Relaxed structures: Ibam Ba2ZnAs2(010) on P2/c MgWO4(010)

1 cell of Ba2ZnAs2(010) on 2 of MgWO4(010), with [001] along [101]; the film is strained by +4.2% and −2.6% in the plane and −0.2% along its normal. The learned potential PET-MAD placed the film on the substrate, for up to three pairs of terminations. DFT then relaxed up to 6 Å on each side of the interface, with the rest of the substrate held and the rest of the film rigid, and the same atoms of each slab alone.

The interface (16 As, 16 Ba, 16 Mg, 64 O, 16 W and 8 Zn atoms), relaxed in r2SCAN+rVV10:
136
Lattice="-4.6205 4.9075 0 -4.6955 -4.9075 0 0 0 60.48" pbc="T T F"
O -5.886 -2.111 6.562
O -8.118 -0.33 6.558
O -3.46 -0.33 6.558
O -5.849 2.796 6.562
Mg -4.693 -3.674 7.107
Mg -4.655 1.234 7.107
W -7.005 -1.221 7.62
W -2.347 -1.221 7.62
O -3.384 -2.715 8.142
O -5.963 0.274 8.14
O -1.305 0.274 8.14
O -3.346 2.193 8.142
O -5.982 -2.169 9.324
O -8.016 -0.278 9.321
O -3.358 -0.278 9.321
O -5.944 2.739 9.324
W -6.977 1.23 9.791
W -2.319 1.23 9.791
Mg -4.667 -1.226 10.583
Mg -4.63 3.682 10.583
O -3.549 -2.929 10.892
O -5.79 0.476 10.894
O -1.132 0.475 10.894
O -3.512 1.978 10.892
O -5.8 -1.972 12.253
O -8.193 -0.482 12.253
O -3.535 -0.482 12.253
O -5.762 2.936 12.253
Mg -4.686 -3.681 12.53
Mg -4.649 1.227 12.53
W -6.996 -1.227 13.362
W -2.338 -1.227 13.362
O -3.364 -2.771 13.789
O -5.971 0.318 13.789
O -1.313 0.318 13.789
O -3.327 2.136 13.789
O -5.989 -2.136 15
O -8.003 -0.318 15
O -3.345 -0.318 15
O -5.952 2.771 15
W -6.978 1.227 15.427
W -2.32 1.227 15.427
Mg -4.667 -1.227 16.259
Mg -4.63 3.681 16.259
O -3.554 -2.936 16.536
O -5.781 0.482 16.536
O -1.123 0.482 16.536
O -3.516 1.972 16.536
O -5.8 -1.972 17.904
O -8.193 -0.482 17.904
O -3.535 -0.482 17.904
O -5.762 2.936 17.904
Mg -4.686 -3.681 18.181
Mg -4.649 1.227 18.181
W -6.996 -1.227 19.013
W -2.338 -1.227 19.013
O -3.364 -2.771 19.44
O -5.971 0.318 19.44
O -1.313 0.318 19.44
O -3.327 2.136 19.44
O -5.989 -2.136 20.651
O -8.003 -0.318 20.651
O -3.345 -0.318 20.651
O -5.952 2.771 20.651
W -6.978 1.227 21.078
W -2.32 1.227 21.078
Mg -4.667 -1.227 21.91
Mg -4.63 3.681 21.91
O -3.554 -2.936 22.187
O -5.781 0.482 22.187
O -1.123 0.482 22.187
O -3.516 1.972 22.187
O -5.806 -1.97 23.577
O -8.184 -0.484 23.577
O -3.526 -0.488 23.572
O -5.768 2.941 23.572
Mg -4.685 -3.681 23.849
Mg -4.647 1.227 23.828
W -6.997 -1.229 24.688
W -2.338 -1.228 24.685
O -3.345 -2.776 25.101
O -5.961 0.315 25.088
O -1.325 0.319 25.102
O -3.33 2.135 25.088
O -5.982 -2.152 26.338
O -8.001 -0.309 26.338
O -3.39 -0.337 26.342
O -5.896 2.784 26.34
W -6.925 1.23 26.719
W -2.355 1.217 26.721
Mg -4.708 -1.307 27.66
Mg -4.576 3.751 27.661
O -3.412 -2.877 27.87
O -5.806 0.433 27.862
O -1.252 0.415 27.874
O -3.477 2.012 27.862
Ba -2.563 0.998 30.228
Ba -6.731 1.438 30.223
As -4.855 -1.502 30.6
As -4.436 3.932 30.598
Zn -6.987 -1.232 31.993
Zn -4.681 -3.691 32.074
As -7.174 0.919 33.48
As -2.097 1.506 33.497
Ba -4.404 -0.989 33.91
Ba -4.882 3.402 33.881
Ba -7.346 0.97 36.874
Ba -2.164 1.507 36.875
As -4.56 -0.944 37.295
As -4.949 3.422 37.293
Zn -2.441 -1.217 38.702
Zn -4.754 1.24 38.776
As -2.636 0.967 40.183
As -6.871 1.508 40.183
Ba -5.036 -1.484 40.602
Ba -4.471 3.96 40.604
Ba -2.688 0.97 43.58
Ba -6.822 1.507 43.581
As -4.987 -1.485 43.998
As -4.523 3.963 44.001
Zn -7.099 -1.217 45.408
Zn -4.791 -3.667 45.482
As -7.295 0.968 46.889
As -2.213 1.508 46.889
Ba -4.509 -0.948 47.31
Ba -4.998 3.424 47.308
Ba -7.355 0.963 50.246
Ba -2.158 1.527 50.246
As -4.591 -0.927 50.702
As -4.917 3.413 50.7
Zn -2.441 -1.207 52.009
Zn -4.753 1.245 52.146
As -2.607 0.963 53.521
As -6.899 1.524 53.518
Ba -4.941 -1.412 53.968
Ba -4.563 3.894 53.971

The strained slab of Ibam Ba2ZnAs2(010) alone (16 As, 16 Ba and 8 Zn atoms), relaxed in r2SCAN+rVV10:
40
Lattice="-4.6205 4.9075 0 -4.6955 -4.9075 0 0 0 38.4" pbc="T T F"
Ba -2.545 1.011 7.33
Ba -6.832 1.424 7.328
As -4.874 -1.494 7.758
As -4.503 3.936 7.753
Zn -7.039 -1.235 9.124
Zn -4.725 -3.683 9.248
As -7.206 0.939 10.59
As -2.181 1.502 10.589
Ba -4.454 -0.956 11.024
Ba -4.949 3.403 11.01
Ba -7.355 0.97 13.985
Ba -2.172 1.507 13.986
As -4.569 -0.944 14.406
As -4.958 3.422 14.404
Zn -2.45 -1.217 15.813
Zn -4.763 1.24 15.887
As -2.645 0.968 17.294
As -6.879 1.508 17.294
Ba -5.044 -1.484 17.713
Ba -4.48 3.96 17.715
Ba -2.697 0.97 20.691
Ba -6.83 1.507 20.692
As -4.995 -1.485 21.11
As -4.531 3.963 21.112
Zn -7.108 -1.217 22.519
Zn -4.8 -3.667 22.593
As -7.303 0.968 24
As -2.221 1.508 24
Ba -4.518 -0.948 24.421
Ba -5.007 3.424 24.419
Ba -7.363 0.963 27.357
Ba -2.167 1.527 27.357
As -4.6 -0.927 27.814
As -4.925 3.413 27.811
Zn -2.45 -1.207 29.12
Zn -4.762 1.245 29.257
As -2.616 0.963 30.632
As -6.908 1.524 30.629
Ba -4.95 -1.412 31.08
Ba -4.572 3.894 31.082
